Relaxed surfaces of YCu3O4 (Pm-3n)

Miller indices refer to the conventional cell with roughly a = 5.6 Å. A slab's termination, or an adsorbate's site, needn't be the most stable one. Unless it was free, the lattice is the bulk crystal's, which may come from another functional.

A (110) slab with CO2H added as an adsorbate (1 C, 36 Cu, 1 H, 50 O and 12 Y atoms), relaxed in RPBE with the first 50 atoms held:
100
Lattice="8.0716 0 0 0 11.415 0 0 0 27.4074" pbc="T T F"
O 3.605 3.679 5.985
Cu 2.128 2.633 6.282
O 0.72 1.535 6.523
Cu 2.868 5.218 6.703
O 6.894 3.981 6.962
O 5.984 0.948 7.24
O 2.037 6.775 7.29
Y 5.069 2.912 7.396
O 6.085 6.967 7.368
Y 7.943 5.77 7.526
O 5.746 9.714 7.473
O 1.935 9.914 7.499
Y 7.951 11.242 7.469
Y 3.672 8.576 7.597
Cu 0.114 2.798 7.935
Cu 4.949 11.263 8.346
Cu 5.024 5.772 8.391
Cu 6.847 8.448 8.437
O 0.178 1.303 9.346
Cu 2.152 1.45 9.304
O 4.106 1.4 9.318
Cu 2.167 4.199 9.269
O 4.171 4.283 9.309
O 0.19 4.257 9.355
Cu 1.954 7.009 9.412
O 8.037 7.13 9.446
Cu 1.912 10.028 9.445
O 3.915 7.236 9.483
O 7.938 9.899 9.459
O 3.95 10.033 9.488
Cu 7.063 0 10.436
Cu 5.045 2.854 10.436
Cu 7.063 5.707 10.436
Cu 5.045 8.561 10.436
Y 4.036 0 11.445
O 2.018 1.427 11.445
O 6.054 1.427 11.445
Y 0 2.854 11.445
O 2.018 4.281 11.445
O 6.054 4.281 11.445
Y 4.036 5.707 11.445
O 2.018 7.134 11.445
O 6.054 7.134 11.445
Y 0 8.561 11.445
O 2.018 9.988 11.445
O 6.054 9.988 11.445
Cu 1.009 0 12.454
Cu 3.027 2.854 12.454
Cu 1.009 5.707 12.454
Cu 3.027 8.561 12.454
O 8.032 1.431 13.445
O 4.081 4.286 13.425
O 8.048 4.258 13.437
O 4.07 7.095 13.419
O 8.034 7.134 13.426
O 4.057 10.022 13.414
O 4.041 1.425 13.469
Cu 6.043 1.413 13.516
Cu 6.065 4.285 13.51
Cu 6.052 7.129 13.513
Cu 6.032 9.977 13.502
O 8.029 9.983 13.457
Cu 0.998 2.844 14.408
Cu 3.02 5.7 14.364
Cu 1.008 8.539 14.363
Cu 2.974 11.392 14.4
O 2.056 4.264 15.291
O 1.989 7.114 15.267
O 1.966 9.946 15.287
O 1.928 1.404 15.378
Y 3.994 2.826 15.515
Y 0.004 11.38 15.486
O 6.082 1.376 15.597
O 6.068 4.281 15.585
Y 0.031 5.711 15.553
O 6.118 7.113 15.615
O 6.115 9.975 15.609
Y 4.095 8.507 15.664
Cu 7.096 2.879 16.639
Cu 4.977 5.656 16.609
Cu 7.17 8.557 16.648
Cu 4.972 11.401 16.558
O 3.928 7.074 17.332
O 3.984 9.984 17.313
O 3.939 1.44 17.378
O 0.206 4.287 17.417
O 4.005 4.125 17.472
O 0.178 7.135 17.467
Cu 2.087 7.074 17.502
O 0.245 10.048 17.468
Cu 2.163 10.058 17.484
Cu 2.055 1.357 17.598
Cu 2.107 4.237 17.561
O 0.049 1.468 17.713
H 8.032 10.448 18.339
Cu 5.073 2.831 18.379
Cu 0.097 5.688 18.692
C 7.473 1.187 18.938
O 6.518 1.978 19.287
O 7.874 0.206 19.588

A (110) slab with CO2H added as an adsorbate (1 C, 36 Cu, 1 H, 50 O and 12 Y atoms), relaxed in RPBE with the first 50 atoms held:
100
Lattice="8.0716 0 0 0 11.415 0 0 0 27.4074" pbc="T T F"
Cu 3.995 2.833 6.212
Cu 0.04 5.728 6.213
Cu 2.018 4.281 7.348
Cu 1.949 1.443 7.408
O 3.866 1.406 7.425
O 0.099 4.289 7.428
O 3.937 4.273 7.426
Cu 2.087 7.119 7.406
O 0.17 7.156 7.426
O 0.095 1.438 7.541
O 3.941 7.124 7.541
O 0.157 10.002 7.531
Cu 2.018 9.987 7.489
O 3.878 9.974 7.532
Cu 7.121 2.845 8.266
Cu 4.985 5.715 8.267
Cu 7.204 8.587 8.282
Cu 4.903 11.389 8.282
Y 7.988 0.007 9.237
Y 4.118 8.554 9.238
O 5.973 1.416 9.291
O 6.052 4.28 9.271
O 6.136 7.145 9.293
O 6.056 9.988 9.313
Y 4.054 2.846 9.367
Y 8.054 5.716 9.369
O 2.019 4.281 9.533
O 2.05 1.436 9.551
O 1.987 7.125 9.554
O 2.017 9.988 9.567
Cu 3.027 0 10.436
Cu 1.009 2.854 10.436
Cu 3.027 5.707 10.436
Cu 1.009 8.561 10.436
O 0 1.427 11.445
O 4.036 1.427 11.445
Cu 6.054 1.427 11.445
O 0 4.281 11.445
O 4.036 4.281 11.445
Cu 6.054 4.281 11.445
O 0 7.134 11.445
O 4.036 7.134 11.445
Cu 6.054 7.134 11.445
O 0 9.988 11.445
O 4.036 9.988 11.445
Cu 6.054 9.988 11.445
Cu 1.009 0 12.454
Cu 3.027 2.854 12.454
Cu 1.009 5.707 12.454
Cu 3.027 8.561 12.454
O 2.031 1.426 13.404
Y 0.121 2.874 13.443
O 2.078 4.301 13.39
Y 4.008 5.733 13.419
O 1.969 7.132 13.444
O 5.983 7.198 13.435
Y 8.028 8.544 13.429
O 6.017 10.019 13.446
Y 4.016 0.009 13.459
O 6.077 4.253 13.509
O 1.969 9.992 13.476
O 6.213 1.428 13.618
Cu 7.009 5.644 14.423
Cu 4.964 8.598 14.384
Cu 5.138 2.804 14.534
Cu 7.129 11.363 14.593
O 8.013 6.946 15.421
O 3.902 7.192 15.39
O 3.955 9.986 15.411
Cu 1.935 6.909 15.478
O 7.921 9.719 15.483
Cu 1.915 9.948 15.462
O 4.177 4.176 15.639
O 4.16 1.359 15.662
O 0.339 3.914 15.659
Cu 2.242 4.025 15.681
Cu 2.269 1.303 15.82
O 0.427 0.989 15.996
Cu 6.822 8.271 16.427
Cu 5.013 5.675 16.493
Cu 5.081 11.222 16.551
Cu 7.63 2.447 16.867
Y 7.927 5.558 17.29
Y 3.73 8.493 17.269
O 1.965 9.761 17.418
O 6.273 1.039 17.546
Y 4.852 2.821 17.517
O 6.082 6.821 17.527
O 5.82 9.645 17.458
O 1.989 6.624 17.568
Y 7.936 10.791 17.6
O 6.752 3.808 17.888
Cu 2.757 5.088 18.255
O 3.459 3.553 19.029
Cu 2.138 2.332 19.22
O 0.926 0.904 19.351
O 8.027 10.438 20.028
C 0.625 0.044 20.29
O 1.038 0.262 21.561
H 1.544 1.097 21.574

A (110) slab with CO2H added as an adsorbate (1 C, 36 Cu, 1 H, 50 O and 12 Y atoms), relaxed in RPBE with the first 50 atoms held:
100
Lattice="8.0716 0 0 0 11.415 0 0 0 27.4074" pbc="T T F"
Cu 3.995 2.833 6.212
Cu 0.04 5.728 6.213
Cu 2.018 4.281 7.348
Cu 1.949 1.443 7.408
O 3.866 1.406 7.425
O 0.099 4.289 7.428
O 3.937 4.273 7.426
Cu 2.087 7.119 7.406
O 0.17 7.156 7.426
O 0.095 1.438 7.541
O 3.941 7.124 7.541
O 0.157 10.002 7.531
Cu 2.018 9.987 7.489
O 3.878 9.974 7.532
Cu 7.121 2.845 8.266
Cu 4.985 5.715 8.267
Cu 7.204 8.587 8.282
Cu 4.903 11.389 8.282
Y 7.988 0.007 9.237
Y 4.118 8.554 9.238
O 5.973 1.416 9.291
O 6.052 4.28 9.271
O 6.136 7.145 9.293
O 6.056 9.988 9.313
Y 4.054 2.846 9.367
Y 8.054 5.716 9.369
O 2.019 4.281 9.533
O 2.05 1.436 9.551
O 1.987 7.125 9.554
O 2.017 9.988 9.567
Cu 3.027 0 10.436
Cu 1.009 2.854 10.436
Cu 3.027 5.707 10.436
Cu 1.009 8.561 10.436
O 0 1.427 11.445
O 4.036 1.427 11.445
Cu 6.054 1.427 11.445
O 0 4.281 11.445
O 4.036 4.281 11.445
Cu 6.054 4.281 11.445
O 0 7.134 11.445
O 4.036 7.134 11.445
Cu 6.054 7.134 11.445
O 0 9.988 11.445
O 4.036 9.988 11.445
Cu 6.054 9.988 11.445
Cu 1.009 0 12.454
Cu 3.027 2.854 12.454
Cu 1.009 5.707 12.454
Cu 3.027 8.561 12.454
O 2.034 1.427 13.347
O 2.1 4.303 13.364
Y 4.035 5.736 13.439
O 1.953 7.15 13.429
Y 4.012 0.018 13.493
O 6.08 1.458 13.494
Y 0.062 2.839 13.536
O 6.083 4.297 13.513
O 6.022 7.13 13.509
Y 8.022 8.55 13.486
O 1.99 10.003 13.517
O 5.994 10.01 13.468
Cu 5.005 2.894 14.415
Cu 7.043 0.061 14.48
Cu 4.932 8.552 14.459
Cu 7.096 5.68 14.557
O 0.256 4.268 15.339
O 3.784 7.102 15.421
O 7.958 10.068 15.442
O 0.181 1.413 15.51
O 4.053 1.533 15.488
Cu 1.866 6.987 15.501
O 8.013 7.151 15.516
O 3.956 9.971 15.527
Cu 1.919 10.105 15.527
Cu 2.134 1.563 15.556
Cu 2.19 4.267 15.555
O 4.156 4.334 15.561
Cu 6.658 9.009 16.289
Cu 4.993 5.935 16.472
Cu 5 11.202 16.545
Cu 0.188 3.258 16.944
O 5.687 7.67 17.178
Y 5.038 2.961 17.388
Y 0.036 0.202 17.495
O 6.356 4.805 17.477
O 1.888 10.138 17.466
Y 3.482 8.576 17.559
O 5.938 0.902 17.698
Y 7.594 6.607 17.731
O 1.901 6.935 17.754
Cu 2.755 5.334 18.209
O 0.42 2.085 18.448
Cu 2.051 2.858 18.633
O 3.631 3.769 18.777
H 6.038 10.912 19.319
O 4.882 8.972 19.445
C 6.153 8.983 19.496
O 6.754 10.25 19.468
O 6.965 8.02 19.557

A (110) slab (36 Cu, 48 O and 12 Y atoms), relaxed in RPBE with the first 50 atoms held:
96
Lattice="8.0716 0 0 0 11.415 0 0 0 27.4074" pbc="T T F"
Cu 3.995 2.833 6.212
Cu 0.04 5.728 6.213
Cu 2.018 4.281 7.348
Cu 1.949 1.443 7.408
O 3.866 1.406 7.425
O 0.099 4.289 7.428
O 3.937 4.273 7.426
Cu 2.087 7.119 7.406
O 0.17 7.156 7.426
O 0.095 1.438 7.541
O 3.941 7.124 7.541
O 0.157 10.002 7.531
Cu 2.018 9.987 7.489
O 3.878 9.974 7.532
Cu 7.121 2.845 8.266
Cu 4.985 5.715 8.267
Cu 7.204 8.587 8.282
Cu 4.903 11.389 8.282
Y 7.988 0.007 9.237
Y 4.118 8.554 9.238
O 5.973 1.416 9.291
O 6.052 4.28 9.271
O 6.136 7.145 9.293
O 6.056 9.988 9.313
Y 4.054 2.846 9.367
Y 8.054 5.716 9.369
O 2.019 4.281 9.533
O 2.05 1.436 9.551
O 1.987 7.125 9.554
O 2.017 9.988 9.567
Cu 3.027 0 10.436
Cu 1.009 2.854 10.436
Cu 3.027 5.707 10.436
Cu 1.009 8.561 10.436
O 0 1.427 11.445
O 4.036 1.427 11.445
Cu 6.054 1.427 11.445
O 0 4.281 11.445
O 4.036 4.281 11.445
Cu 6.054 4.281 11.445
O 0 7.134 11.445
O 4.036 7.134 11.445
Cu 6.054 7.134 11.445
O 0 9.988 11.445
O 4.036 9.988 11.445
Cu 6.054 9.988 11.445
Cu 1.009 0 12.454
Cu 3.027 2.854 12.454
Cu 1.009 5.707 12.454
Cu 3.027 8.561 12.454
Y 4.015 0.019 13.444
O 2.052 1.424 13.383
O 2.075 4.288 13.397
Y 4.026 5.73 13.448
O 1.964 7.132 13.43
Y 8.023 8.553 13.438
O 5.998 10.006 13.442
O 6.122 1.441 13.538
O 6.103 4.266 13.533
O 5.998 7.164 13.454
O 1.965 9.988 13.468
Y 0.113 2.835 13.575
Cu 4.96 8.607 14.408
Cu 5.08 2.833 14.502
Cu 7.054 5.679 14.479
Cu 7.075 11.403 14.494
O 8.013 7.1 15.448
O 3.882 7.238 15.394
O 7.904 9.875 15.447
O 3.911 10.042 15.414
Cu 1.926 6.993 15.472
Cu 1.881 10.013 15.457
O 0.248 1.283 15.59
O 4.131 1.387 15.594
O 0.287 4.208 15.598
O 4.2 4.251 15.624
Cu 2.201 1.422 15.662
Cu 2.235 4.171 15.701
Cu 5.032 5.757 16.5
Cu 6.816 8.426 16.453
Cu 4.947 11.246 16.559
Cu 0.181 2.774 17.029
Y 3.646 8.545 17.294
Y 7.95 5.756 17.381
O 5.708 9.684 17.419
O 1.904 9.878 17.405
Y 5.104 2.901 17.543
O 6.074 6.949 17.528
Y 7.968 11.225 17.453
O 2.036 6.737 17.628
O 6.002 0.922 17.663
O 6.933 3.959 17.972
Cu 2.876 5.189 18.234
O 0.74 1.497 18.441
Cu 2.16 2.587 18.692
O 3.631 3.652 18.953

A (110) slab with CO2H added as an adsorbate (1 C, 36 Cu, 1 H, 50 O and 12 Y atoms), relaxed in RPBE with the first 50 atoms held:
100
Lattice="8.0716 0 0 0 11.415 0 0 0 27.4074" pbc="T T F"
O 3.605 3.679 5.985
Cu 2.128 2.633 6.282
O 0.72 1.535 6.523
Cu 2.868 5.218 6.703
O 6.894 3.981 6.962
O 5.984 0.948 7.24
O 2.037 6.775 7.29
Y 5.069 2.912 7.396
O 6.085 6.967 7.368
Y 7.943 5.77 7.526
O 5.746 9.714 7.473
O 1.935 9.914 7.499
Y 7.951 11.242 7.469
Y 3.672 8.576 7.597
Cu 0.114 2.798 7.935
Cu 4.949 11.263 8.346
Cu 5.024 5.772 8.391
Cu 6.847 8.448 8.437
O 0.178 1.303 9.346
Cu 2.152 1.45 9.304
O 4.106 1.4 9.318
Cu 2.167 4.199 9.269
O 4.171 4.283 9.309
O 0.19 4.257 9.355
Cu 1.954 7.009 9.412
O 8.037 7.13 9.446
Cu 1.912 10.028 9.445
O 3.915 7.236 9.483
O 7.938 9.899 9.459
O 3.95 10.033 9.488
Cu 7.063 0 10.436
Cu 5.045 2.854 10.436
Cu 7.063 5.707 10.436
Cu 5.045 8.561 10.436
Y 4.036 0 11.445
O 2.018 1.427 11.445
O 6.054 1.427 11.445
Y 0 2.854 11.445
O 2.018 4.281 11.445
O 6.054 4.281 11.445
Y 4.036 5.707 11.445
O 2.018 7.134 11.445
O 6.054 7.134 11.445
Y 0 8.561 11.445
O 2.018 9.988 11.445
O 6.054 9.988 11.445
Cu 1.009 0 12.454
Cu 3.027 2.854 12.454
Cu 1.009 5.707 12.454
Cu 3.027 8.561 12.454
O 4.081 1.425 13.428
O 8.047 1.448 13.42
O 4.07 4.293 13.434
O 8.042 4.251 13.431
O 4.063 7.098 13.415
O 8.026 7.138 13.426
O 4.068 10.024 13.4
O 8.037 9.96 13.406
Cu 6.068 1.417 13.526
Cu 6.058 4.277 13.513
Cu 6.041 7.141 13.515
Cu 6.05 9.986 13.518
Cu 1.034 2.832 14.372
Cu 3.003 5.717 14.369
Cu 1.012 8.569 14.352
Cu 3.026 11.405 14.356
O 2.07 1.412 15.28
O 2.019 4.276 15.286
O 1.968 7.141 15.27
O 2.019 9.984 15.254
Y 4.05 2.85 15.528
Y 8.061 5.705 15.526
O 6.005 1.416 15.631
O 6.054 4.277 15.614
O 6.104 7.137 15.626
O 6.055 9.983 15.611
Y 4.089 8.564 15.696
Y 8.017 11.401 15.696
Cu 4.905 0.021 16.629
Cu 7.159 2.867 16.623
Cu 4.951 5.686 16.621
Cu 7.202 8.531 16.626
O 0.153 1.464 17.335
O 3.884 7.088 17.333
O 3.917 4.213 17.425
O 0.123 4.341 17.422
O 0.168 9.949 17.353
Cu 2.018 9.982 17.408
O 3.869 10.016 17.353
Cu 2 1.508 17.472
O 3.904 1.547 17.471
Cu 2.02 4.278 17.471
O 0.133 7.006 17.467
Cu 2.037 7.045 17.472
Cu 4.584 2.826 18.7
Cu 7.526 5.726 18.696
O 5.296 3.411 20.361
O 6.813 5.141 20.356
C 6.055 4.277 20.893
H 6.057 4.278 22.002

A (110) slab with CO2H added as an adsorbate (1 C, 36 Cu, 1 H, 50 O and 12 Y atoms), relaxed in RPBE with the first 50 atoms held:
100
Lattice="8.0716 0 0 0 11.415 0 0 0 27.4074" pbc="T T F"
O 3.605 3.679 5.985
Cu 2.128 2.633 6.282
O 0.72 1.535 6.523
Cu 2.868 5.218 6.703
O 6.894 3.981 6.962
O 5.984 0.948 7.24
O 2.037 6.775 7.29
Y 5.069 2.912 7.396
O 6.085 6.967 7.368
Y 7.943 5.77 7.526
O 5.746 9.714 7.473
O 1.935 9.914 7.499
Y 7.951 11.242 7.469
Y 3.672 8.576 7.597
Cu 0.114 2.798 7.935
Cu 4.949 11.263 8.346
Cu 5.024 5.772 8.391
Cu 6.847 8.448 8.437
O 0.178 1.303 9.346
Cu 2.152 1.45 9.304
O 4.106 1.4 9.318
Cu 2.167 4.199 9.269
O 4.171 4.283 9.309
O 0.19 4.257 9.355
Cu 1.954 7.009 9.412
O 8.037 7.13 9.446
Cu 1.912 10.028 9.445
O 3.915 7.236 9.483
O 7.938 9.899 9.459
O 3.95 10.033 9.488
Cu 7.063 0 10.436
Cu 5.045 2.854 10.436
Cu 7.063 5.707 10.436
Cu 5.045 8.561 10.436
Y 4.036 0 11.445
O 2.018 1.427 11.445
O 6.054 1.427 11.445
Y 0 2.854 11.445
O 2.018 4.281 11.445
O 6.054 4.281 11.445
Y 4.036 5.707 11.445
O 2.018 7.134 11.445
O 6.054 7.134 11.445
Y 0 8.561 11.445
O 2.018 9.988 11.445
O 6.054 9.988 11.445
Cu 1.009 0 12.454
Cu 3.027 2.854 12.454
Cu 1.009 5.707 12.454
Cu 3.027 8.561 12.454
O 4.079 1.423 13.424
O 8.044 1.448 13.421
O 4.072 4.29 13.437
O 8.04 4.252 13.427
O 4.068 7.098 13.416
O 8.03 7.14 13.427
O 4.067 10.023 13.402
O 8.038 9.96 13.406
Cu 6.066 1.417 13.526
Cu 6.06 4.28 13.514
Cu 6.046 7.14 13.517
Cu 6.052 9.989 13.518
Cu 1.029 2.836 14.368
Cu 3.003 5.719 14.365
Cu 1.014 8.572 14.354
Cu 3.022 11.405 14.356
O 2.067 1.417 15.279
O 2.012 4.28 15.272
O 1.976 7.145 15.272
O 2.017 9.987 15.258
Y 4.041 2.84 15.521
Y 8.058 5.716 15.544
O 5.995 1.419 15.633
O 6.061 4.286 15.615
O 6.114 7.14 15.638
O 6.054 9.99 15.613
Y 8.013 0.001 15.7
Y 4.099 8.566 15.688
Cu 4.903 0.016 16.632
Cu 7.157 2.887 16.625
Cu 4.948 5.684 16.607
Cu 7.206 8.545 16.642
O 0.142 1.48 17.34
O 3.908 7.093 17.332
O 3.905 4.214 17.383
Cu 2.022 4.282 17.448
O 0.131 4.355 17.423
O 0.168 9.97 17.361
Cu 2.02 9.988 17.404
O 3.87 10.007 17.354
Cu 1.987 1.508 17.488
O 3.888 1.524 17.488
O 0.168 7.03 17.479
Cu 2.065 7.061 17.47
Cu 4.64 2.795 18.645
Cu 7.892 5.781 18.841
O 5.73 3.936 19.71
O 7.604 4.866 20.519
C 6.636 4.042 20.589
H 6.602 3.407 21.496

A (110) slab with H added as an adsorbate (36 Cu, 1 H, 48 O and 12 Y atoms), relaxed in RPBE with the first 50 atoms held:
97
Lattice="8.0716 0 0 0 11.415 0 0 0 27.4074" pbc="T T F"
O 3.605 3.679 5.985
Cu 2.128 2.633 6.282
O 0.72 1.535 6.523
Cu 2.868 5.218 6.703
O 6.894 3.981 6.962
O 5.984 0.948 7.24
O 2.037 6.775 7.29
Y 5.069 2.912 7.396
O 6.085 6.967 7.368
Y 7.943 5.77 7.526
O 5.746 9.714 7.473
O 1.935 9.914 7.499
Y 7.951 11.242 7.469
Y 3.672 8.576 7.597
Cu 0.114 2.798 7.935
Cu 4.949 11.263 8.346
Cu 5.024 5.772 8.391
Cu 6.847 8.448 8.437
O 0.178 1.303 9.346
Cu 2.152 1.45 9.304
O 4.106 1.4 9.318
Cu 2.167 4.199 9.269
O 4.171 4.283 9.309
O 0.19 4.257 9.355
Cu 1.954 7.009 9.412
O 8.037 7.13 9.446
Cu 1.912 10.028 9.445
O 3.915 7.236 9.483
O 7.938 9.899 9.459
O 3.95 10.033 9.488
Cu 7.063 0 10.436
Cu 5.045 2.854 10.436
Cu 7.063 5.707 10.436
Cu 5.045 8.561 10.436
Y 4.036 0 11.445
O 2.018 1.427 11.445
O 6.054 1.427 11.445
Y 0 2.854 11.445
O 2.018 4.281 11.445
O 6.054 4.281 11.445
Y 4.036 5.707 11.445
O 2.018 7.134 11.445
O 6.054 7.134 11.445
Y 0 8.561 11.445
O 2.018 9.988 11.445
O 6.054 9.988 11.445
Cu 1.009 0 12.454
Cu 3.027 2.854 12.454
Cu 1.009 5.707 12.454
Cu 3.027 8.561 12.454
O 4.069 1.426 13.433
O 8.034 4.268 13.441
O 4.064 7.089 13.404
O 8.036 7.133 13.445
O 4.066 10.019 13.428
O 8.035 9.96 13.401
Cu 6.048 1.429 13.513
O 8.038 1.445 13.459
O 4.07 4.28 13.46
Cu 6.056 4.281 13.527
Cu 6.044 7.135 13.506
Cu 6.054 9.992 13.511
Cu 1.027 2.872 14.381
Cu 3.006 5.726 14.377
Cu 1.004 8.575 14.368
Cu 3.005 11.41 14.371
O 2.056 1.452 15.269
O 2.009 4.309 15.311
O 1.991 7.16 15.276
O 1.956 10.002 15.297
Y 4.027 2.866 15.528
Y 0.001 5.728 15.538
Y 0.021 0.064 15.56
O 5.996 1.447 15.605
O 6.098 7.144 15.59
O 6.131 10.028 15.622
O 6.059 4.292 15.657
Y 4.075 8.577 15.67
Cu 4.975 0.014 16.602
Cu 7.128 2.829 16.64
Cu 4.973 5.731 16.614
Cu 7.148 8.587 16.636
O 0.104 1.382 17.343
O 3.93 7.148 17.343
O 3.888 1.421 17.446
O 0.167 7.168 17.444
O 3.984 10.007 17.354
Cu 1.972 1.425 17.511
O 0.106 4.264 17.466
Cu 2.013 4.284 17.549
O 3.921 4.292 17.452
Cu 2.079 7.111 17.489
O 0.237 10.049 17.548
Cu 2.159 10.106 17.554
H 7.894 10.562 18.264
Cu 3.989 2.85 18.669
Cu 0.04 5.729 18.656

A (110) slab with H added as an adsorbate (36 Cu, 1 H, 48 O and 12 Y atoms), relaxed in RPBE with the first 50 atoms held:
97
Lattice="8.0716 0 0 0 11.415 0 0 0 27.4074" pbc="T T F"
Cu 3.995 2.833 6.212
Cu 0.04 5.728 6.213
Cu 2.018 4.281 7.348
Cu 1.949 1.443 7.408
O 3.866 1.406 7.425
O 0.099 4.289 7.428
O 3.937 4.273 7.426
Cu 2.087 7.119 7.406
O 0.17 7.156 7.426
O 0.095 1.438 7.541
O 3.941 7.124 7.541
O 0.157 10.002 7.531
Cu 2.018 9.987 7.489
O 3.878 9.974 7.532
Cu 7.121 2.845 8.266
Cu 4.985 5.715 8.267
Cu 7.204 8.587 8.282
Cu 4.903 11.389 8.282
Y 7.988 0.007 9.237
Y 4.118 8.554 9.238
O 5.973 1.416 9.291
O 6.052 4.28 9.271
O 6.136 7.145 9.293
O 6.056 9.988 9.313
Y 4.054 2.846 9.367
Y 8.054 5.716 9.369
O 2.019 4.281 9.533
O 2.05 1.436 9.551
O 1.987 7.125 9.554
O 2.017 9.988 9.567
Cu 3.027 0 10.436
Cu 1.009 2.854 10.436
Cu 3.027 5.707 10.436
Cu 1.009 8.561 10.436
O 0 1.427 11.445
O 4.036 1.427 11.445
Cu 6.054 1.427 11.445
O 0 4.281 11.445
O 4.036 4.281 11.445
Cu 6.054 4.281 11.445
O 0 7.134 11.445
O 4.036 7.134 11.445
Cu 6.054 7.134 11.445
O 0 9.988 11.445
O 4.036 9.988 11.445
Cu 6.054 9.988 11.445
Cu 1.009 0 12.454
Cu 3.027 2.854 12.454
Cu 1.009 5.707 12.454
Cu 3.027 8.561 12.454
Y 4.015 0.008 13.437
O 2.06 1.419 13.388
O 2.061 4.285 13.411
Y 4.021 5.741 13.442
O 1.982 7.131 13.4
Y 8.021 8.539 13.436
O 6.104 1.419 13.526
O 6.134 4.254 13.544
O 5.994 7.171 13.461
O 1.96 9.982 13.468
O 5.994 10.003 13.45
Y 0.106 2.833 13.576
Cu 4.957 8.609 14.431
Cu 5.077 2.828 14.475
Cu 7.044 5.681 14.502
Cu 7.065 11.373 14.478
O 3.888 7.232 15.43
O 3.9 10.047 15.42
O 0.192 1.227 15.525
Cu 1.946 7.001 15.451
O 8.056 7.077 15.463
O 7.886 9.844 15.451
Cu 1.868 10.002 15.452
Cu 2.172 1.402 15.599
O 4.116 1.402 15.614
O 4.228 4.26 15.634
O 0.309 4.178 15.717
Cu 2.27 4.183 15.724
Cu 5.095 5.752 16.494
Cu 6.831 8.394 16.483
Cu 4.94 11.238 16.576
Cu 0.466 2.737 17.046
Y 3.61 8.547 17.315
Y 0.002 5.754 17.386
O 5.697 9.653 17.431
O 1.877 9.873 17.402
Y 7.959 11.242 17.437
Y 5.044 2.873 17.462
O 6.169 6.868 17.548
O 5.998 0.948 17.675
O 2.058 6.711 17.747
O 6.961 3.927 18.34
Cu 2.916 5.152 18.32
O 0.78 1.464 18.502
Cu 2.236 2.512 18.802
O 3.708 3.594 18.983
H 7.268 3.451 19.132

A (110) slab with Cl added as an adsorbate (1 Cl, 36 Cu, 48 O and 12 Y atoms), relaxed in RPBE with the first 50 atoms held:
97
Lattice="8.0716 0 0 0 11.415 0 0 0 27.4074" pbc="T T F"
O 3.605 3.679 5.985
Cu 2.128 2.633 6.282
O 0.72 1.535 6.523
Cu 2.868 5.218 6.703
O 6.894 3.981 6.962
O 5.984 0.948 7.24
O 2.037 6.775 7.29
Y 5.069 2.912 7.396
O 6.085 6.967 7.368
Y 7.943 5.77 7.526
O 5.746 9.714 7.473
O 1.935 9.914 7.499
Y 7.951 11.242 7.469
Y 3.672 8.576 7.597
Cu 0.114 2.798 7.935
Cu 4.949 11.263 8.346
Cu 5.024 5.772 8.391
Cu 6.847 8.448 8.437
O 0.178 1.303 9.346
Cu 2.152 1.45 9.304
O 4.106 1.4 9.318
Cu 2.167 4.199 9.269
O 4.171 4.283 9.309
O 0.19 4.257 9.355
Cu 1.954 7.009 9.412
O 8.037 7.13 9.446
Cu 1.912 10.028 9.445
O 3.915 7.236 9.483
O 7.938 9.899 9.459
O 3.95 10.033 9.488
Cu 7.063 0 10.436
Cu 5.045 2.854 10.436
Cu 7.063 5.707 10.436
Cu 5.045 8.561 10.436
Y 4.036 0 11.445
O 2.018 1.427 11.445
O 6.054 1.427 11.445
Y 0 2.854 11.445
O 2.018 4.281 11.445
O 6.054 4.281 11.445
Y 4.036 5.707 11.445
O 2.018 7.134 11.445
O 6.054 7.134 11.445
Y 0 8.561 11.445
O 2.018 9.988 11.445
O 6.054 9.988 11.445
Cu 1.009 0 12.454
Cu 3.027 2.854 12.454
Cu 1.009 5.707 12.454
Cu 3.027 8.561 12.454
O 4.087 1.409 13.418
O 8.059 1.455 13.399
O 4.071 4.301 13.425
O 8.052 4.253 13.421
O 4.036 7.099 13.381
O 8.039 7.15 13.431
O 8.061 9.95 13.428
O 4.056 10.015 13.37
Cu 6.086 1.419 13.513
Cu 6.072 4.276 13.501
Cu 6.033 7.099 13.483
Cu 6.057 10.035 13.491
Cu 1.035 2.83 14.358
Cu 2.983 5.73 14.364
Cu 1.051 8.557 14.368
Cu 3.023 11.382 14.353
O 2.094 1.41 15.255
O 2.024 4.267 15.253
O 1.937 7.119 15.32
O 2.032 9.964 15.302
Y 4.039 2.842 15.476
O 6.033 6.987 15.476
O 6.001 10.169 15.483
O 6.032 1.471 15.596
O 6.058 4.238 15.573
Y 8.035 5.82 15.595
Y 8.05 11.27 15.742
Y 4.254 8.594 15.756
Cu 7.166 2.836 16.511
Cu 4.966 5.659 16.522
Cu 4.977 0.088 16.589
O 0.179 1.495 17.245
O 0.129 4.213 17.317
O 3.918 4.229 17.342
O 3.999 7.07 17.336
Cu 2.04 1.508 17.434
Cu 2.026 4.224 17.371
O 4.053 10.069 17.391
O 3.965 1.569 17.472
Cu 2.191 6.841 17.608
Cu 2.233 10.231 17.573
O 0.381 10.288 17.677
O 0.282 6.698 17.782
Cu 0.206 8.52 17.923
Cu 4.803 2.914 18.579
Cu 7.399 5.329 18.764
Cl 6.058 4.079 20.021
